Relaxed structures: amorphous Al51Lu41Zr8 oxynitride with 38% N

A learned potential made each cell by melting and quenching, and DFT then relaxed it at 0 K.

A cell of the glass, with its volume free (Al22Lu18N22O35Zr4), relaxed in r2SCAN+rVV10:
101
Lattice="10.952 0 0 0 10.952 0 0 0 10.952" pbc="T T T"
N 10.266 5.532 0.116
O 7.687 9.601 0.174
Lu 3.204 1.472 0.439
O 8.884 3.355 0.408
O 1.44 7.496 0.396
Lu 5.524 10.364 0.427
O 3.51 4.716 0.526
Al 5.072 5.593 0.65
Lu 0.203 3.24 0.786
O 5.118 7.315 0.964
Lu 7.1 2.394 1.235
Al 0.466 6.356 1.28
N 6.528 4.708 1.383
Zr 8.591 5.342 1.361
O 7.751 7.201 1.445
O 5.228 1.28 1.613
Lu 1.109 9.29 1.623
O 0.149 1.449 1.924
Lu 8.848 9.014 1.97
Al 2.819 4.372 2.141
O 2.523 10.8 2.1
O 8.236 0.808 2.291
N 2.611 2.583 2.304
N 1.082 4.94 2.309
O 10.417 7.461 2.271
O 5.345 9.631 2.456
Al 1.615 1.187 2.909
Lu 5.931 7.626 2.9
Al 9.882 0.802 3.047
O 4.291 4.755 3.081
N 10.473 10.003 3.074
O 8.994 4.474 3.175
Al 6.071 4.621 3.166
O 2.075 8.091 3.478
Lu 6.573 0.153 3.593
Lu 4.377 2.372 3.634
N 6.608 2.919 3.68
O 7.598 8.831 3.725
Lu 3.598 9.837 3.804
Zr 0.048 4.393 4.073
Al 8.421 3.038 4.205
N 10.078 2.202 4.31
Lu 0.014 8.203 4.378
O 6.466 5.84 4.482
N 4.72 0.497 4.591
O 1.755 0.75 4.61
N 4.558 7.872 4.754
Al 2.872 7.228 4.926
O 10.696 6.12 5.032
O 7.97 0.002 5.224
Al 8.07 9.219 5.388
N 1.068 3.835 5.728
Al 5.917 7.126 5.738
O 4.261 3.218 5.779
O 8.127 3.174 5.923
Zr 0.596 1.755 6.032
O 1.608 8.05 5.983
O 9.561 8.624 6.004
Lu 6.245 3.997 6.068
O 2.913 5.822 6.065
O 6.757 8.582 6.406
Al 2.752 3.919 6.509
Lu 4.122 0.971 6.585
Lu 8.129 1.197 6.903
Lu 0.622 5.901 6.981
O 5.947 5.944 7.122
N 2.241 1.986 7.237
Al 1.875 9.212 7.285
O 3.428 10.076 7.328
N 6.061 0.704 7.614
N 0.431 10.286 7.557
O 10.121 1.845 7.688
Al 9.906 9.107 7.709
Al 6.546 9.785 7.838
Lu 3.836 6.523 8.071
O 10.163 4.859 8.251
N 8.369 10.091 8.257
N 6.996 3.404 8.415
N 2.755 4.579 8.381
N 10.591 7.613 8.649
Al 6.648 5.178 8.717
N 2.523 8.156 8.737
Al 2.452 2.719 8.826
Al 5.9 1.954 8.986
Al 3.821 9.477 9.006
Lu 9.144 3.219 9.112
Zr 0.275 0.565 9.231
N 5.561 8.963 9.155
O 7.974 6.115 9.444
Al 9.791 6.166 9.398
N 4.23 2.503 9.614
N 5.222 5.666 9.728
Al 3.974 4.309 9.784
Al 1.011 8.211 9.772
Al 8.179 10.85 9.934
O 9.483 1.048 10.116
N 1.335 2.176 10.17
O 6.787 1.048 10.33
Lu 6.707 7.623 10.404
O 3.635 10.541 10.405
O 0.532 9.843 10.494

A cell of the glass, with its volume free (Al23Lu18N21O36Zr3), relaxed in r2SCAN+rVV10:
101
Lattice="10.9479 0 0 0 10.9479 0 0 0 10.9479" pbc="T T T"
Lu 1.865 4.785 0.193
O 0.977 8.935 0.434
N 10.81 5.96 0.541
Al 7.211 0.027 0.574
Al 1.146 1.946 0.567
Lu 9.985 9.75 0.706
N 6.625 9.265 0.795
Al 4.582 6.271 0.901
O 3.574 10.144 0.883
Al 9.906 4.36 0.989
Al 7.401 7.53 1.178
O 0.37 3.367 1.281
N 5.94 3.227 1.436
O 5.784 0.611 1.575
N 8.454 1.025 1.567
Lu 3.936 2.053 1.643
N 3.076 5.719 1.723
Al 5.106 9.888 1.698
N 6.133 6.421 1.947
N 8.973 8.053 1.871
O 1.76 1.205 2.048
Al 10.134 6.682 2.06
Al 6.952 1.929 2.161
Lu 1.827 10.031 2.22
O 9.349 5.091 2.54
O 10.685 10.073 2.744
O 4.912 8.847 3.064
Lu 10.132 1.183 3.203
Lu 5.898 4.455 3.261
O 3.814 3.529 3.371
Al 3.042 5.195 3.462
Al 5.578 7.292 3.475
O 0 7.017 3.596
O 2.233 8.729 3.833
N 4.103 0.642 3.906
O 6.884 2.357 3.865
Lu 9.074 8.817 3.985
O 4.493 6.063 4.208
O 6.947 7.75 4.504
O 8.733 10.913 4.507
N 9.732 2.825 4.613
O 1.684 4.736 4.62
Lu 10.198 5.033 4.575
Al 1.001 7.912 4.683
O 0.92 1.157 4.775
Lu 3.891 9.668 4.758
Lu 2.836 2.278 4.861
Zr 5.703 1.147 5.209
Al 8.013 3.009 5.168
N 7.206 4.695 5.279
O 10.897 9.199 5.444
O 9.193 6.927 5.558
Al 7.443 6.492 5.688
Al 0.758 10.761 5.924
Al 0.016 2.409 6.006
Al 8.722 0.406 6.232
O 1.48 7.121 6.218
N 4.593 2.358 6.295
N 5.424 10.266 6.407
N 7.484 1.802 6.546
N 2.371 10.13 6.477
O 10.54 4.113 6.657
O 10.414 0.812 6.777
O 1.734 2.699 6.834
Lu 1.629 4.922 6.915
Lu 5.846 4.069 7.049
Al 6.593 8.976 7.09
N 8.321 9.786 7.145
Lu 9.887 8.2 7.21
Al 2.066 8.467 7.248
N 6.639 7.125 7.293
Al 3.911 10.19 7.51
O 3.729 4.877 7.678
N 3.692 8.431 8.126
Lu 6.247 0.951 8.291
O 0.808 8.578 8.442
O 7.402 4.731 8.508
N 9.506 6.485 8.544
Lu 3.338 2.455 8.583
Lu 9.656 4.33 8.621
Al 7.68 6.475 8.673
O 4.045 0.411 8.785
Zr 4.055 6.507 8.854
O 6.468 9.495 8.886
O 5.52 2.814 8.964
O 0.767 4.996 8.998
Al 8.3 9.992 8.984
O 9.449 8.937 9.718
O 2.32 6.754 9.842
Zr 0.122 7.014 9.788
N 7.896 0.602 9.878
Al 6.072 8.479 10.225
Lu 2.731 9.033 10.176
O 4.851 5.326 10.326
O 7.168 7.059 10.293
Lu 6.581 3.972 10.466
N 8.9 3.516 10.648
N 2.65 2.654 10.698
O 4.526 7.795 10.68
O 10.74 0.947 10.912
Al 9.111 1.712 10.86

A cell of the glass, with its volume free (Al22Lu18N22O35Zr4), relaxed in r2SCAN+rVV10:
101
Lattice="10.9396 0 0 0 10.9396 0 0 0 10.9396" pbc="T T T"
O 7.632 5.323 0.055
Lu 7.944 3.159 0.333
O 8.708 9.605 0.366
N 0.599 9.055 0.828
Al 1.003 10.838 0.763
O 5.977 2.738 0.915
Lu 4.271 1.237 1.02
N 1.95 6.392 0.974
Lu 0.218 2.735 1.119
Al 4.941 4.113 1.202
O 5.733 10.577 1.268
O 6.374 7.902 1.466
Al 9.772 8.764 1.546
N 9.527 6.842 1.562
O 9.141 2.601 1.945
N 3.409 3.305 1.871
Al 2.341 4.818 1.942
Al 1.762 8.084 1.907
O 0.659 0.842 2.203
Al 0.144 6.145 2.235
O 5.437 5.334 2.362
Lu 7.466 6.264 2.378
Zr 5.22 9.146 2.497
N 0.597 4.389 2.555
N 3.182 8.792 2.972
O 3.705 0.808 3.149
N 9.587 9.541 3.267
N 0.966 7.274 3.45
Al 10.635 0.101 3.461
Al 3.481 2.548 3.623
O 2.85 5.383 3.587
Al 4.627 5.148 3.93
Al 2.844 10.401 3.934
Lu 9.129 3.057 4.044
O 7.683 4.744 4.048
O 8.119 7.416 4.086
Al 2.785 7.265 4.211
Al 1.184 4.402 4.322
Al 8.069 9.232 4.325
N 6.162 9.285 4.267
O 1.133 10.353 4.431
O 4.859 3.439 4.462
N 10.174 1.268 4.724
N 2.079 2.829 4.799
N 4.5 6.674 4.937
Lu 0.052 8.435 4.946
O 10.35 4.565 5.09
Zr 8.343 5.979 5.547
Al 5.678 7.903 5.519
O 3.437 10.747 5.578
O 2.244 8.122 5.835
Lu 1.093 1.132 5.91
O 8.106 2.32 5.989
O 1.733 5.219 5.964
N 8.195 10.057 6.046
Lu 5.825 10.665 6.024
Al 9.112 0.745 6.132
Lu 6.053 3.383 6.433
Al 2.667 3.563 6.389
N 9.994 7.004 6.393
O 7.012 7.209 6.429
Al 0.051 5.47 6.543
Al 3.077 9.481 6.791
N 4.867 8.889 6.938
Lu 3.413 6.363 6.998
O 5.856 1.422 7.208
N 4.104 4.294 7.186
O 7.679 4.764 7.216
O 2.319 2.266 7.537
N 10.305 1.148 7.603
Lu 8.586 8.372 7.602
Lu 9.178 3.079 7.81
N 10.909 4.353 7.934
N 2.255 10.084 8.318
O 4.797 6.596 8.576
Al 5.43 8.247 8.551
O 10.117 9.369 8.64
O 6.074 3.321 8.903
O 2.075 6.591 8.904
Lu 1.275 1.19 9.037
Al 6.325 1.47 8.951
Lu 6.538 5.491 9.049
Lu 3.885 3.242 9.114
N 7.128 7.818 9.231
O 7.006 10.751 9.313
Lu 9.2 0.101 9.535
O 8.157 2.067 9.466
Lu 0.772 8.426 9.502
O 4.65 1.129 9.639
Zr 0.733 5.03 9.576
O 10.333 6.713 9.71
Al 3.577 10.428 9.663
N 4.561 8.908 10.076
O 1.734 3.319 10.171
Lu 3.639 6.83 10.451
O 4.581 4.892 10.581
O 10.792 0.921 10.682
Zr 6.777 9.232 10.719
O 10.065 4.315 10.817
N 2.545 0.338 10.92
Al 9.303 5.984 10.912

A cell of the glass, with its volume free (Al23Lu19N22O36Zr3), relaxed in r2SCAN+rVV10:
103
Lattice="10.8809 0 0 0 10.8809 0 0 0 10.8809" pbc="T T T"
Al 4.17 4.053 0.058
O 2.393 7.388 0.078
Lu 8.193 9.918 0.058
Lu 0.775 8.792 0.34
O 0.725 2.503 0.396
O 7.791 5.186 0.411
Al 5.675 1.278 0.483
N 4.022 2.2 0.513
O 6.9 2.575 0.47
O 0.155 5.206 0.638
Al 1.92 5.839 0.89
Lu 6.251 6.649 0.872
O 9.75 7.536 1.088
Zr 10.81 0.813 1.396
O 5.184 8.663 1.507
N 1.899 10.865 1.526
N 4.781 5.079 1.608
Al 0.538 3.653 1.87
O 9.12 1.756 2.102
O 2.193 4.316 2.052
Al 10.362 6.153 2.152
Lu 6.241 3.49 2.284
O 1.176 6.792 2.302
N 7.916 9.791 2.284
N 6.002 0.932 2.361
Lu 2.862 1.792 2.447
O 10.81 9.478 2.423
Al 6.011 9.903 2.506
Al 9.276 8.57 2.567
Al 7.887 0.729 2.764
O 10.328 4.551 2.934
O 0.73 2.242 2.957
Al 3.605 4.78 2.979
O 6.558 6.776 3.084
Al 1.371 10.182 3.303
O 7.717 4.188 3.611
N 9.468 7.038 3.636
Lu 4.623 7.536 3.606
O 4.285 3.24 3.663
Al 7.862 5.914 3.869
O 2.431 8.776 3.999
O 2.67 0.453 4.179
Lu 9.512 2.947 4.208
N 5.227 9.748 4.203
Lu 1.135 7.101 4.399
N 7.964 1.254 4.515
N 3.055 5.852 4.502
Lu 5.819 1.175 4.735
O 0.186 10.597 4.666
Al 3.52 9.942 4.839
O 8.181 8.891 5.437
Al 9.155 7.445 5.466
Lu 3.171 3.743 5.557
O 7.921 6.127 5.623
O 1.312 2.872 5.718
Lu 9.155 10.799 5.686
O 4.946 7.404 5.752
Lu 1.37 0.705 6.137
O 4.288 2.009 6.11
Lu 6.197 9.108 6.14
O 9.6 4.082 6.172
Al 3.617 6.44 6.357
N 10.72 7.556 6.383
O 10.169 1.57 6.607
N 3.316 10.126 6.622
Al 0.12 3.27 6.949
N 6.182 0.36 6.959
Al 8.442 5.101 7.016
N 4.28 4.898 7.089
Al 4.374 0.559 7.256
O 0.81 4.863 7.636
O 7.128 4.113 7.727
Al 0.754 6.628 7.733
Lu 5.19 3.134 7.848
N 2.578 7.28 7.782
N 0.704 10.131 7.793
Al 10.344 8.794 7.93
Al 2.348 9.244 7.936
Lu 5.887 6.088 8.202
N 8.171 6.533 8.208
O 5.963 8.397 8.164
N 8.62 9.826 8.195
Al 7.157 0.302 8.511
O 0.887 2.262 8.489
O 3.904 1.528 8.621
Al 7.671 8.26 8.626
Lu 10.179 0.75 8.734
O 8.148 1.725 8.985
N 10.826 7.506 9.241
O 9.483 4.404 9.358
Al 3.09 6.549 9.531
O 2.991 9.808 9.55
Lu 0.751 4.044 9.673
O 5.554 4.209 9.717
Zr 7.672 3.607 9.821
O 4.814 6.848 9.927
Lu 2.506 1.055 10.139
Zr 9.188 6.445 10.12
Lu 4.932 9.052 10.145
N 6.272 10.831 10.179
N 2.681 4.906 10.255
N 7.571 7.948 10.428
N 10.315 10.595 10.668

A cell of the glass, with its volume free (Al22Lu17N21O35Zr4), relaxed in r2SCAN+rVV10:
99
Lattice="10.7098 0 0 0 10.7098 0 0 0 10.7098" pbc="T T T"
Zr 7.007 5.779 0.102
Al 0.446 1.823 0.189
Lu 0.443 5.5 0.189
Al 0.719 8.815 0.154
Al 8.258 0.262 0.325
N 2.677 5.752 0.347
N 7.163 1.721 0.612
N 8.314 4.35 0.841
N 2.505 8.857 0.76
Lu 4.089 7.336 0.867
Lu 5.154 1.278 1.013
O 5.662 9.654 0.968
O 0.518 3.446 1.097
Al 3.733 4.4 1.094
O 5.215 5.388 1.432
Al 2.612 10.569 1.491
O 7.262 7.413 1.585
N 1.117 0.987 1.773
O 0.157 9.026 1.884
O 8.708 10.317 1.953
Al 7.405 3.031 2.094
O 10.606 6.318 2.253
Al 6.248 8.669 2.347
Al 1.564 2.751 2.39
O 3.275 3.195 2.392
Lu 9.123 7.93 2.519
Al 10.407 10.674 2.467
O 3.869 0.37 2.683
O 6.007 2.11 2.871
Lu 9.791 4.261 2.867
O 4.737 7.836 2.882
O 8.765 2.332 3.048
Lu 1.748 7.468 3.008
O 7.126 4.48 3.288
O 3.073 5.847 3.546
Lu 5.235 5.701 3.681
N 0.882 3.452 3.916
Zr 4.333 2.03 4.044
N 6.706 9.273 3.986
Lu 7.524 0.718 4.086
O 10.241 0.093 4.217
N 2.216 9.096 4.3
Lu 4.386 9.562 4.378
O 9.389 5.345 4.704
N 9.171 8.111 4.752
Al 7.709 4.812 4.911
O 4.426 3.846 5.047
Lu 2.229 4.685 5.107
O 2.721 1.363 5.177
Lu 0.605 1.742 5.16
O 1.167 6.676 5.344
Al 7.335 7.992 5.266
N 5.544 1.024 5.44
N 6.616 6.232 5.522
Al 10.096 6.728 5.502
Al 9.678 9.713 5.551
O 8.316 0.09 6.003
N 7.91 3.439 6.087
Zr 2.01 8.501 6.174
O 4.162 8.537 6.225
Lu 5.869 2.875 6.625
O 1.626 3.068 6.769
Al 2.917 1.748 6.917
O 7.154 8.452 7.029
N 0.068 9.239 6.968
O 10.362 1.329 7.151
Al 8.809 2.258 7.213
O 9.897 6.598 7.263
Lu 6.595 10.555 7.373
O 2.275 0.199 7.593
Lu 5.228 7.319 7.62
Lu 8.26 5.166 7.718
Al 0.506 0 7.99
O 7.346 1.711 8.093
N 4.169 2.389 8.064
Al 0.662 3.503 8.264
O 4.257 5.362 8.317
N 2.446 7.58 8.259
Al 0.64 6.867 8.363
N 9.533 3.528 8.455
Lu 8.981 8.388 8.612
O 5.096 9.591 8.712
N 1.182 5.152 8.755
Al 4.913 3.882 9.088
N 6.675 4.32 9.14
Al 2.792 5.902 9.13
Lu 3.012 9.564 9.229
O 7.946 6.661 9.278
O 1.422 2.299 9.466
Al 3.194 2.088 9.645
N 7.782 9.826 9.672
O 0.745 10.192 9.682
Zr 8.089 2.933 9.95
O 5.502 7.421 9.969
N 10.596 7.49 9.958
Al 6.181 9.103 10.063
O 9.581 1.331 10.459
O 3.314 0.6 10.625
N 4.267 3.159 10.625

A cell of the glass, with its volume free (Al23Lu19N22O36Zr3), relaxed in r2SCAN+rVV10:
103
Lattice="10.9148 0 0 0 10.9148 0 0 0 10.9148" pbc="T T T"
O 0.449 0.546 0.434
Lu 10.4 2.501 0.639
O 6.543 6.52 0.832
Al 4.675 7.139 0.938
N 8.33 8.947 0.898
Al 6.795 9.983 0.935
N 1.281 4.065 1.024
O 4.155 5.382 1.016
O 5.34 8.955 0.976
Al 1.589 10.24 0.957
O 3.686 2.696 1.304
O 0.548 6.977 1.45
O 3.119 10.836 1.522
Al 2.965 4.311 1.753
O 6.801 0.424 2.02
Zr 7.975 5.075 1.958
O 3.404 7.822 2.069
Lu 5.678 2.23 2.164
O 9.555 3.809 2.151
N 0.738 9.396 2.378
Zr 9.59 8.328 2.482
Al 1.712 7.816 2.556
Lu 2.496 1.653 2.848
Lu 0.296 5.082 2.806
N 6.55 4.104 2.855
Lu 4.37 9.658 3.074
N 9.125 6.472 3.228
N 2.457 3.898 3.509
N 4.46 1.034 3.605
O 0.531 1.195 3.79
O 6.274 9.08 3.789
N 9.212 9.826 3.796
Al 0.113 10.396 3.807
Lu 7.332 0.03 4.082
N 1.588 7.086 4.212
O 7.89 2.293 4.443
Al 7.047 3.905 4.592
O 4.783 6.045 4.664
N 10.714 4.545 4.986
Al 9.358 5.933 5.047
Al 3.256 6.869 4.982
Lu 9.986 2.383 5.091
O 3.947 8.575 5.247
Lu 6.307 7.465 5.263
Zr 1.862 4.107 5.407
N 0.272 9.605 5.497
N 7.576 5.461 5.577
Lu 4.537 1.465 5.656
Al 9.337 9.844 5.727
Al 0.768 7.787 5.766
O 6.069 3.134 5.904
O 6.336 0.432 6.014
N 8.997 0.637 6.247
Al 7.503 1.912 6.43
N 10.238 6.893 6.412
O 7.968 8.783 6.409
O 3.395 3.088 6.534
Lu 4.808 4.835 6.532
N 2.646 5.751 6.456
N 2.975 0.21 6.557
Al 1.347 10.347 6.702
O 0.69 2.72 6.81
Al 3.699 9.421 6.838
N 8.799 3.258 7.015
O 5.266 6.89 7.175
Al 7.674 4.669 7.306
Lu 10.628 4.737 7.418
N 1.941 8.626 7.457
Lu 6.976 10.316 7.844
Lu 2.321 1.864 7.971
Lu 9.15 7.832 8.059
O 7.109 1.538 8.236
N 4.92 9.371 8.219
O 0.738 0.076 8.307
Lu 9.634 1.589 8.276
O 6.167 4.64 8.285
O 8.784 5.608 8.401
Lu 2.758 6.759 8.361
Al 5.572 7.719 8.65
O 8.967 10.028 8.634
Al 1.165 9.359 9.01
O 7.222 7.772 9.266
N 1.058 5.998 9.393
O 2.895 3.588 9.528
O 3.502 1.011 9.622
N 10.568 3.583 9.563
O 10.71 8.482 9.739
Al 9.173 4.791 9.924
O 4.54 6.999 9.933
Al 7.04 1.566 10.002
Al 1.32 4.338 10.141
Lu 4.253 10.07 10.223
O 6.397 10.801 10.287
Lu 5.754 4.844 10.353
O 2.176 9.328 10.427
N 8.779 1.446 10.493
Al 3.856 2.437 10.489
O 5.66 2.6 10.642
Al 0.163 6.958 10.635
Lu 9.568 10.373 10.608
O 9.32 6.417 10.838
O 7.777 4.326 10.859
Al 7.796 7.455 10.902
